Relaxed structures from a DFT study of P substituting for Sc at the Σ3 (112)[1-10] symmetric tilt grain boundary in L12 Al3Sc

They can include metastable forms and reference structures, such as a clean host or a free molecule. Learned potentials proposed many of the starting structures, and made any amorphous part.

A periodic cell (Al180PSc59), relaxed in r2SCAN with the first 40 atoms held:
240
Lattice="11.5587 7.0782 0 -11.5587 7.0782 0 0 0 25.6101" pbc="T T T"
Sc 0 2.244 0.125
Sc 0 9.322 0.125
Al -7.167 4.613 0.354
Al -4.392 4.613 0.354
Al 4.392 4.613 0.354
Al 7.167 4.613 0.354
Al -1.486 4.699 0.416
Al 1.485 4.699 0.416
Al -1.486 11.777 0.416
Al 1.485 11.777 0.416
Sc -2.957 2.21 0.86
Sc 2.957 2.21 0.86
Al -5.78 9.195 0.866
Al 5.779 9.195 0.866
Sc -2.957 9.288 0.86
Sc 2.957 9.288 0.86
Al -10.169 7.025 1.826
Al -1.39 7.025 1.826
Al 1.39 7.025 1.826
Al 10.169 7.025 1.826
Al -7.186 6.944 1.862
Al -4.374 6.944 1.862
Al 4.373 6.943 1.862
Al 7.185 6.943 1.862
Al -5.78 4.835 23.697
Sc -2.883 4.805 23.654
Sc 2.883 4.805 23.654
Al 5.779 4.835 23.697
Sc -2.883 11.883 23.654
Sc 2.883 11.883 23.654
Al 0 4.733 23.753
Al 0 11.811 23.753
Al -9.997 7.127 24.718
Al -1.562 7.127 24.718
Al 1.562 7.127 24.718
Al 9.997 7.127 24.718
Al -7.208 7.172 24.718
Al -4.351 7.172 24.718
Al 4.351 7.172 24.718
Al 7.208 7.172 24.718
Al -2.9 4.583 2.745
Al 2.901 4.581 2.74
Al -2.898 11.66 2.741
Al 2.902 11.661 2.745
Sc -5.779 4.573 2.781
Sc 0 4.626 2.779
Sc 5.78 4.569 2.776
Sc 0.003 11.703 2.779
Al -1.421 2.231 3.404
Al 1.425 2.232 3.406
Al -1.422 9.307 3.405
Al 1.422 9.311 3.406
Al -7.221 9.288 3.47
Al -4.335 9.29 3.471
Al 4.336 9.291 3.466
Al 7.225 9.291 3.467
Al -0.002 6.999 4.348
Al 5.78 6.979 4.348
Al 0.006 14.076 4.348
Sc -8.67 6.982 4.36
Al -5.779 6.977 4.359
Sc -2.886 6.983 4.36
Sc 2.882 6.983 4.353
Sc 8.679 6.984 4.353
Al -7.221 4.637 5.234
Al -4.333 4.638 5.233
Al -1.445 4.642 5.222
Al 1.442 4.641 5.213
Al 4.332 4.628 5.215
Al 7.231 4.628 5.213
Al -1.438 11.72 5.214
Al 1.449 11.718 5.221
Al -2.876 2.279 5.981
Sc 0.008 2.28 5.976
Al 2.889 2.271 5.994
Sc -5.777 9.337 6.009
Al -2.885 9.349 5.993
Sc 5.781 9.343 5.99
Sc -0.005 9.357 5.976
Al 2.881 9.358 5.982
Al 4.33 6.991 6.844
Al 7.232 6.991 6.844
Al -10.105 6.995 6.872
Al -7.224 6.98 6.874
Al -4.331 6.98 6.874
Al -1.449 6.996 6.872
Al 1.428 6.998 6.857
Al 10.135 6.998 6.856
Al -0.001 4.647 7.742
Sc 2.885 4.645 7.729
Al 5.782 4.633 7.709
Sc -2.881 11.724 7.728
Al 0.006 11.724 7.742
Al -5.777 4.625 7.76
Sc -2.889 4.641 7.765
Sc 2.893 11.718 7.765
Al -1.412 2.278 8.475
Al 1.451 2.278 8.492
Al -7.219 9.343 8.499
Al -4.336 9.344 8.502
Al 4.327 9.334 8.459
Al 7.235 9.335 8.461
Al -1.445 9.356 8.491
Al 1.416 9.358 8.476
Al 2.874 7.003 9.347
Sc 5.782 6.995 9.33
Al 8.689 7.004 9.345
Al -8.642 6.996 9.4
Sc -5.777 6.997 9.38
Al -2.912 6.997 9.4
Sc -0.025 7.014 9.399
Sc 0.03 14.092 9.397
Al 4.297 4.683 10.238
Al 7.267 4.684 10.238
Al 1.469 4.722 10.335
Al -1.462 11.8 10.33
Al -1.49 4.728 10.38
Al 1.497 11.806 10.381
Al -7.202 4.692 10.464
Al -4.349 4.692 10.467
Sc -2.866 2.313 10.84
Sc 2.871 9.391 10.841
Sc 2.904 2.321 10.901
Sc -2.9 9.401 10.9
Al 5.782 9.387 10.868
Al 0.022 2.372 10.963
Al -5.777 9.386 11
Al -0.018 9.451 10.962
Al -9.978 7.047 11.939
Al -1.578 7.047 11.94
Al 1.494 7.064 11.891
Al 10.071 7.064 11.889
Al 4.196 7.171 11.878
Al 7.368 7.17 11.874
Al -7.192 6.967 11.961
Al -4.363 6.967 11.96
Al 5.782 5.232 12.326
Sc 0.05 4.826 12.926
Sc -0.046 11.904 12.925
Al -1.475 2.386 13.227
Al 1.479 9.464 13.227
Al 4.391 9.606 13.157
Al 7.172 9.605 13.158
Al 1.504 2.399 13.274
Al -7.165 9.362 13.323
Al -4.389 9.365 13.322
Al -1.498 9.477 13.272
Sc 3.124 4.846 13.661
Sc -2.93 4.866 13.681
Al -5.778 4.978 13.706
Sc -3.12 11.926 13.661
Sc 2.933 11.945 13.679
P 5.78 4.119 14.351
Al -10.199 7.116 14.647
Al -1.357 7.118 14.646
Al 1.426 7.102 14.613
Al 10.138 7.103 14.613
Al 4.373 7.26 14.646
Al 7.187 7.26 14.645
Al -7.169 7.179 14.753
Al -4.386 7.179 14.751
Al -2.908 2.48 15.549
Sc -0.022 2.427 15.6
Al 2.93 2.428 15.595
Al -2.931 9.509 15.593
Sc 0.024 9.505 15.601
Al 2.909 9.558 15.551
Sc 5.78 9.599 15.584
Al -1.407 4.829 16.215
Al 1.449 4.811 16.168
Al -1.447 11.889 16.167
Al 1.408 11.91 16.215
Al -7.234 4.851 16.301
Al -4.323 4.854 16.3
Al 4.337 4.746 16.363
Al 7.222 4.744 16.362
Sc 2.896 7.146 17.149
Al 5.78 7.14 17.132
Sc 8.662 7.145 17.148
Al -5.778 7.233 17.136
Al -0.02 0.061 17.154
Sc -8.701 7.135 17.197
Sc -2.856 7.136 17.196
Al 0.021 7.139 17.155
Al -1.454 2.426 18.03
Al 1.451 2.418 18.029
Al -7.185 9.512 17.966
Al -4.373 9.513 17.968
Al -1.45 9.496 18.028
Al 1.453 9.501 18.032
Al 4.333 9.517 18.03
Al 7.225 9.517 18.032
Sc -5.779 4.819 18.811
Al -2.878 4.794 18.803
Sc 0.014 4.787 18.767
Al 2.888 4.795 18.811
Sc 5.78 4.827 18.84
Al -2.887 11.872 18.81
Sc -0.013 11.865 18.767
Al 2.878 11.873 18.804
Al -10.128 7.165 19.683
Al -7.231 7.187 19.658
Al -4.327 7.188 19.657
Al -1.431 7.166 19.682
Al 1.446 7.163 19.672
Al 4.328 7.183 19.659
Al 7.232 7.184 19.658
Al 10.113 7.165 19.671
Al -5.779 9.548 20.534
Al -0.004 2.443 20.554
Sc -2.899 2.451 20.567
Sc 2.889 2.45 20.57
Sc -2.89 9.528 20.57
Al 0.004 9.521 20.556
Sc 2.898 9.528 20.567
Al 5.779 9.549 20.556
Al -7.228 4.844 21.281
Al -4.33 4.845 21.279
Al -1.429 4.816 21.285
Al 1.43 4.818 21.286
Al 4.327 4.837 21.286
Al 7.232 4.838 21.284
Al -1.43 11.896 21.286
Al 1.428 11.895 21.285
Sc -5.779 7.202 22.128
Sc 5.781 7.195 22.134
Sc -0.001 0.089 22.213
Al -8.657 7.194 22.191
Al -2.902 7.195 22.19
Sc 0.001 7.167 22.213
Al 2.903 7.193 22.191
Al 8.656 7.194 22.189
Al -1.493 2.381 23.174
Al 1.492 2.38 23.179
Al -1.494 9.458 23.179
Al 1.493 9.458 23.176
Al -7.2 9.492 23.284
Al -4.361 9.493 23.279
Al 4.359 9.491 23.282
Al 7.198 9.492 23.282

A periodic cell (Al180PSc59), relaxed in r2SCAN with the first 40 atoms held:
240
Lattice="11.5587 7.0782 0 -11.5587 7.0782 0 0 0 25.6101" pbc="T T T"
Sc 0 2.244 0.125
Sc 0 9.322 0.125
Al -7.167 4.613 0.354
Al -4.392 4.613 0.354
Al 4.392 4.613 0.354
Al 7.167 4.613 0.354
Al -1.486 4.699 0.416
Al 1.485 4.699 0.416
Al -1.486 11.777 0.416
Al 1.485 11.777 0.416
Sc -2.957 2.21 0.86
Sc 2.957 2.21 0.86
Al -5.78 9.195 0.866
Al 5.779 9.195 0.866
Sc -2.957 9.288 0.86
Sc 2.957 9.288 0.86
Al -10.169 7.025 1.826
Al -1.39 7.025 1.826
Al 1.39 7.025 1.826
Al 10.169 7.025 1.826
Al -7.186 6.944 1.862
Al -4.374 6.944 1.862
Al 4.373 6.943 1.862
Al 7.185 6.943 1.862
Al -5.78 4.835 23.697
Sc -2.883 4.805 23.654
Sc 2.883 4.805 23.654
Al 5.779 4.835 23.697
Sc -2.883 11.883 23.654
Sc 2.883 11.883 23.654
Al 0 4.733 23.753
Al 0 11.811 23.753
Al -9.997 7.127 24.718
Al -1.562 7.127 24.718
Al 1.562 7.127 24.718
Al 9.997 7.127 24.718
Al -7.208 7.172 24.718
Al -4.351 7.172 24.718
Al 4.351 7.172 24.718
Al 7.208 7.172 24.718
Al -2.901 4.573 2.741
Al 2.902 4.574 2.74
Al 2.901 11.649 2.743
Al -2.9 11.653 2.745
Sc -5.78 4.563 2.776
Sc 0 4.616 2.776
Sc 5.78 4.565 2.778
Sc 0 11.696 2.778
Al -1.424 2.219 3.405
Al 1.42 2.22 3.404
Al -1.423 9.301 3.406
Al 1.422 9.3 3.407
Al -7.222 9.279 3.466
Al -4.335 9.283 3.468
Al 4.335 9.28 3.47
Al 7.222 9.28 3.471
Al 0 6.987 4.344
Sc -8.677 6.966 4.354
Al -5.781 6.963 4.35
Sc -2.885 6.97 4.352
Sc 2.885 6.968 4.353
Al 5.78 6.964 4.355
Sc 8.676 6.969 4.36
Al -0.001 14.06 4.35
Al -7.226 4.611 5.226
Al -4.336 4.612 5.22
Al -1.446 4.623 5.212
Al 1.445 4.622 5.211
Al 4.337 4.614 5.222
Al 7.23 4.615 5.227
Al -1.443 11.705 5.224
Al 1.443 11.702 5.221
Al -2.883 2.251 5.989
Sc -0.003 2.256 5.966
Al 2.88 2.252 5.98
Sc -5.778 9.318 5.99
Al -2.882 9.337 5.983
Sc -0.001 9.34 5.972
Al 2.882 9.335 5.984
Sc 5.781 9.317 6.002
Al -10.121 6.965 6.866
Al -7.235 6.952 6.854
Al -4.333 6.961 6.852
Al -1.443 6.976 6.855
Al 1.439 6.971 6.856
Al 4.331 6.958 6.856
Al 7.236 6.96 6.867
Al 10.12 6.972 6.874
Sc -2.904 4.615 7.733
Al -0.003 4.626 7.715
Sc 2.899 4.609 7.735
Al 5.782 4.596 7.746
Al -5.783 4.591 7.751
Sc -2.892 11.694 7.767
Al -0.001 11.702 7.754
Sc 2.892 11.682 7.758
Al 1.43 2.248 8.463
Al -1.44 2.253 8.479
Al -7.225 9.299 8.452
Al -4.334 9.301 8.469
Al -1.436 9.326 8.475
Al 1.43 9.323 8.477
Al 4.332 9.297 8.475
Al 7.234 9.307 8.487
Sc -5.791 6.951 9.336
Sc 5.784 6.951 9.343
Al -8.66 6.949 9.369
Al -2.912 6.964 9.358
Sc -0.001 6.984 9.388
Al 2.906 6.953 9.364
Al 8.662 6.972 9.399
Sc 0.001 14.074 9.42
Al -1.5 4.695 10.253
Al 1.5 4.684 10.272
Al 4.364 4.655 10.43
Al -1.499 11.785 10.388
Al 1.483 11.756 10.364
Al -7.209 4.659 10.491
Al -4.365 4.662 10.457
Al 7.201 4.673 10.502
Sc 2.886 2.274 10.818
Sc -2.894 9.358 10.847
Sc -2.858 2.306 10.889
Al -5.788 9.326 10.891
Sc 2.88 9.336 10.85
Al 5.783 9.323 10.901
Al -0.009 9.419 10.942
Al 0 2.346 10.965
Al -9.997 6.978 11.904
Al -7.222 6.991 11.92
Al -4.376 6.974 11.915
Al -1.595 7.034 11.876
Al 1.569 7.016 11.899
Al 4.358 6.959 11.922
Al 7.227 7.001 11.926
Al 10.029 7.053 11.948
Sc -0.027 4.817 12.684
Sc -0.005 11.9 12.944
Al 1.57 2.26 13.169
Al -1.49 9.433 13.218
Al 1.47 9.441 13.217
Al -4.412 9.53 13.16
Al 4.392 9.509 13.161
Al 7.152 9.542 13.178
Al -7.187 9.565 13.157
Al -1.416 2.387 13.344
Sc 2.967 11.908 13.647
Sc 2.884 4.844 13.735
Al -5.778 4.948 13.676
Sc -2.961 4.856 13.66
Al 5.744 4.944 13.686
Sc -2.977 11.93 13.65
Al -10.172 7.087 14.633
Al -1.384 7.092 14.616
Al 1.396 7.148 14.643
Al 10.169 7.145 14.653
Al -7.202 7.208 14.656
Al -4.376 7.199 14.665
Al 4.364 7.196 14.674
Al 7.177 7.202 14.668
P 0.51 3.522 14.836
Al -2.911 9.579 15.549
Al 2.89 9.577 15.545
Al 2.766 2.432 15.576
Al -2.869 2.47 15.555
Sc -0.011 9.532 15.583
Sc -5.805 9.586 15.583
Sc 5.766 9.579 15.589
Al -1.383 4.725 16.24
Al -1.421 11.943 16.201
Al 1.421 11.931 16.203
Al -7.223 4.868 16.269
Al -4.332 4.858 16.265
Al 4.332 4.863 16.296
Al 7.222 4.863 16.275
Al 1.523 4.86 16.487
Al 0.004 0.184 17.067
Al -0.002 7.14 17.138
Sc -8.674 7.17 17.176
Al -5.789 7.19 17.152
Sc -2.888 7.174 17.151
Sc 2.901 7.203 17.176
Al 5.782 7.186 17.165
Sc 8.666 7.173 17.172
Al -1.395 2.467 17.95
Al 1.406 2.46 18.023
Al -7.249 9.541 18.044
Al -4.34 9.535 18.031
Al -1.454 9.532 18.021
Al 1.44 9.535 18.025
Al 4.335 9.548 18.037
Al 7.241 9.539 18.028
Sc -5.777 4.836 18.797
Al -2.88 4.814 18.794
Sc 5.777 4.831 18.808
Al -2.879 11.897 18.786
Sc 0.001 11.907 18.769
Al 2.879 11.899 18.791
Sc -0.011 4.837 18.861
Al 2.894 4.821 18.856
Al -10.121 7.198 19.663
Al -7.23 7.2 19.671
Al -4.329 7.198 19.662
Al -1.448 7.194 19.671
Al 1.442 7.197 19.68
Al 4.339 7.205 19.676
Al 7.235 7.203 19.667
Al 10.127 7.2 19.651
Sc -2.891 2.469 20.571
Al 0.005 2.457 20.552
Sc 2.903 2.463 20.599
Sc -2.891 9.544 20.565
Al -0.003 9.542 20.55
Sc 2.89 9.546 20.566
Al -5.773 9.558 20.555
Al 5.78 9.567 20.56
Al -1.442 4.831 21.298
Al 1.436 4.831 21.304
Al -7.228 4.856 21.276
Al -4.331 4.856 21.277
Al 4.344 4.856 21.294
Al 7.234 4.856 21.276
Al -1.43 11.912 21.28
Al 1.429 11.913 21.281
Sc -5.779 7.207 22.145
Sc 5.787 7.21 22.146
Sc -0.001 0.098 22.198
Al -8.656 7.198 22.195
Al -2.906 7.204 22.193
Sc 0 7.173 22.204
Al 2.907 7.205 22.196
Al 8.659 7.202 22.187
Al -1.493 2.382 23.179
Al 1.492 2.38 23.186
Al -1.492 9.463 23.176
Al 1.493 9.462 23.178
Al -7.198 9.493 23.297
Al -4.357 9.495 23.288
Al 4.358 9.495 23.286
Al 7.199 9.496 23.287

A periodic cell (Al180PSc59), relaxed in r2SCAN with the first 40 atoms held:
240
Lattice="11.5587 7.0782 0 -11.5587 7.0782 0 0 0 25.6101" pbc="T T T"
Sc 0 2.244 0.125
Sc 0 9.322 0.125
Al -7.167 4.613 0.354
Al -4.392 4.613 0.354
Al 4.392 4.613 0.354
Al 7.167 4.613 0.354
Al -1.486 4.699 0.416
Al 1.485 4.699 0.416
Al -1.486 11.777 0.416
Al 1.485 11.777 0.416
Sc -2.957 2.21 0.86
Sc 2.957 2.21 0.86
Al -5.78 9.195 0.866
Al 5.779 9.195 0.866
Sc -2.957 9.288 0.86
Sc 2.957 9.288 0.86
Al -10.169 7.025 1.826
Al -1.39 7.025 1.826
Al 1.39 7.025 1.826
Al 10.169 7.025 1.826
Al -7.186 6.944 1.862
Al -4.374 6.944 1.862
Al 4.373 6.943 1.862
Al 7.185 6.943 1.862
Al -5.78 4.835 23.697
Sc -2.883 4.805 23.654
Sc 2.883 4.805 23.654
Al 5.779 4.835 23.697
Sc -2.883 11.883 23.654
Sc 2.883 11.883 23.654
Al 0 4.733 23.753
Al 0 11.811 23.753
Al -9.997 7.127 24.718
Al -1.562 7.127 24.718
Al 1.562 7.127 24.718
Al 9.997 7.127 24.718
Al -7.208 7.172 24.718
Al -4.351 7.172 24.718
Al 4.351 7.172 24.718
Al 7.208 7.172 24.718
Al -2.899 4.572 2.74
Al 2.902 4.572 2.74
Al -2.899 11.645 2.744
Al 2.902 11.646 2.743
Sc -5.779 4.563 2.774
Sc 0.002 4.622 2.785
Sc 5.781 4.562 2.775
Sc 0.001 11.691 2.78
Al -1.421 2.221 3.398
Al 1.422 2.222 3.398
Al -1.423 9.295 3.413
Al 1.426 9.297 3.415
Al -7.222 9.277 3.465
Al -4.335 9.28 3.47
Al 4.336 9.279 3.469
Al 7.224 9.278 3.465
Al 0.001 14.056 4.344
Sc -8.678 6.962 4.351
Al -5.783 6.963 4.351
Sc -2.885 6.966 4.351
Al 0.002 6.987 4.361
Sc 2.887 6.965 4.35
Al 5.785 6.962 4.35
Sc 8.681 6.963 4.351
Al -7.229 4.608 5.224
Al -4.335 4.616 5.214
Al -1.443 4.624 5.219
Al 1.448 4.623 5.219
Al 4.34 4.616 5.216
Al 7.234 4.607 5.224
Al -1.444 11.694 5.227
Al 1.447 11.694 5.226
Al -2.876 2.249 5.974
Sc 0.001 2.247 5.951
Al 2.879 2.25 5.976
Sc -5.78 9.316 5.994
Al -2.874 9.326 5.994
Sc 0.001 9.336 5.974
Al 2.878 9.327 5.995
Sc 5.783 9.317 5.994
Al -10.12 6.961 6.864
Al -7.243 6.953 6.851
Al -4.334 6.957 6.853
Al -1.411 6.966 6.915
Al 1.415 6.964 6.914
Al 4.336 6.957 6.853
Al 7.247 6.952 6.851
Al 10.123 6.962 6.864
Al -5.785 4.598 7.742
Sc -2.91 4.612 7.719
Sc 2.913 4.612 7.72
Al 5.788 4.598 7.743
Al 0.002 4.663 7.729
Sc -2.889 11.684 7.77
Al 0.002 11.67 7.758
Sc 2.892 11.684 7.769
Al -1.423 2.252 8.449
Al 1.426 2.254 8.451
Al -7.245 9.305 8.462
Al -4.341 9.298 8.466
Al -1.415 9.267 8.501
Al 1.419 9.267 8.5
Al 4.342 9.297 8.463
Al 7.246 9.307 8.463
Sc -5.817 6.959 9.32
Al -2.878 6.979 9.346
Al 2.877 6.979 9.344
Sc 5.817 6.96 9.321
Al -8.678 6.961 9.379
Al 8.681 6.961 9.38
Sc 0 14.066 9.393
Al -1.509 4.688 10.216
Al 1.515 4.681 10.218
Al -4.35 4.687 10.419
Al 4.353 4.684 10.419
Al -1.474 11.753 10.401
Al 1.477 11.754 10.401
Al -7.209 4.677 10.469
Al 7.213 4.676 10.473
P 0.007 6.527 10.664
Sc -2.868 2.299 10.844
Sc 2.871 2.296 10.846
Al -0.001 9.189 10.847
Sc -2.926 9.359 10.847
Sc 2.929 9.358 10.847
Al 0.001 2.369 10.931
Al -5.801 9.339 10.888
Al 5.801 9.34 10.888
Al -4.505 6.943 11.9
Al 4.507 6.939 11.901
Al -7.272 6.995 11.91
Al 7.274 6.996 11.909
Al -10.021 7.053 11.909
Al 10.024 7.052 11.907
Al -1.9 7.012 12.066
Al 1.905 7.013 12.072
Sc 0.001 4.902 12.871
Sc 0.002 11.945 12.966
Al -1.472 2.411 13.223
Al 1.475 2.412 13.224
Al -1.443 9.44 13.179
Al 1.447 9.44 13.18
Al -7.174 9.527 13.164
Al -4.396 9.521 13.163
Al 4.398 9.522 13.163
Al 7.177 9.528 13.164
Sc -2.943 11.93 13.646
Sc 2.942 11.93 13.647
Al -5.797 4.944 13.702
Sc -2.981 4.854 13.733
Sc 2.983 4.853 13.732
Al 5.799 4.946 13.704
Al -10.166 7.143 14.631
Al 10.169 7.144 14.629
Al -1.392 7.127 14.684
Al 1.393 7.125 14.686
Al -7.19 7.205 14.663
Al -4.375 7.207 14.674
Al 4.376 7.208 14.675
Al 7.192 7.205 14.663
Al -2.891 9.575 15.537
Al 2.892 9.573 15.539
Al -2.898 2.501 15.558
Sc 0 2.479 15.593
Al 2.898 2.5 15.56
Sc 0 9.536 15.586
Sc -5.777 9.589 15.587
Sc 5.78 9.589 15.587
Al -1.419 11.937 16.205
Al 1.421 11.938 16.206
Al -7.234 4.871 16.28
Al -4.347 4.874 16.301
Al -1.429 4.854 16.256
Al 1.432 4.853 16.257
Al 4.348 4.873 16.302
Al 7.235 4.873 16.278
Al 0 0.099 17.153
Sc -8.678 7.191 17.17
Al -5.783 7.195 17.166
Sc -2.887 7.192 17.176
Al 0 7.181 17.187
Sc 2.887 7.19 17.178
Al 5.784 7.195 17.167
Sc 8.678 7.193 17.169
Al -1.445 2.458 18.038
Al 1.445 2.457 18.039
Al -7.224 9.547 18.039
Al -4.329 9.549 18.036
Al -1.446 9.541 18.032
Al 1.445 9.539 18.033
Al 4.328 9.548 18.035
Al 7.222 9.546 18.041
Sc -5.785 4.843 18.813
Al -2.885 4.824 18.806
Sc 0 4.822 18.799
Al 2.884 4.825 18.805
Sc 5.785 4.843 18.813
Al -2.879 11.905 18.797
Sc 0.001 11.904 18.781
Al 2.879 11.905 18.796
Al -10.121 7.192 19.678
Al -7.233 7.206 19.67
Al -4.329 7.206 19.672
Al -1.442 7.195 19.686
Al 1.44 7.194 19.686
Al 4.33 7.206 19.672
Al 7.232 7.206 19.669
Al 10.121 7.193 19.678
Sc -2.895 2.471 20.577
Al 0 2.463 20.563
Sc 2.894 2.47 20.577
Al -0.001 9.543 20.556
Al -5.779 9.568 20.561
Sc -2.894 9.552 20.575
Sc 2.892 9.551 20.575
Al 5.778 9.568 20.562
Al -1.434 4.837 21.29
Al 1.432 4.837 21.29
Al -7.231 4.862 21.281
Al -4.331 4.862 21.28
Al 4.331 4.861 21.282
Al 7.231 4.862 21.279
Al -1.431 11.915 21.286
Al 1.43 11.916 21.286
Sc -5.779 7.21 22.145
Sc 5.78 7.21 22.145
Sc 0 0.1 22.214
Al -8.656 7.204 22.193
Al -2.903 7.206 22.194
Sc 0 7.178 22.217
Al 2.903 7.206 22.196
Al 8.656 7.204 22.192
Al -1.495 2.384 23.183
Al 1.493 2.384 23.183
Al -1.495 9.463 23.183
Al 1.493 9.463 23.183
Al -7.201 9.495 23.294
Al -4.36 9.497 23.291
Al 4.357 9.495 23.294
Al 7.199 9.496 23.294
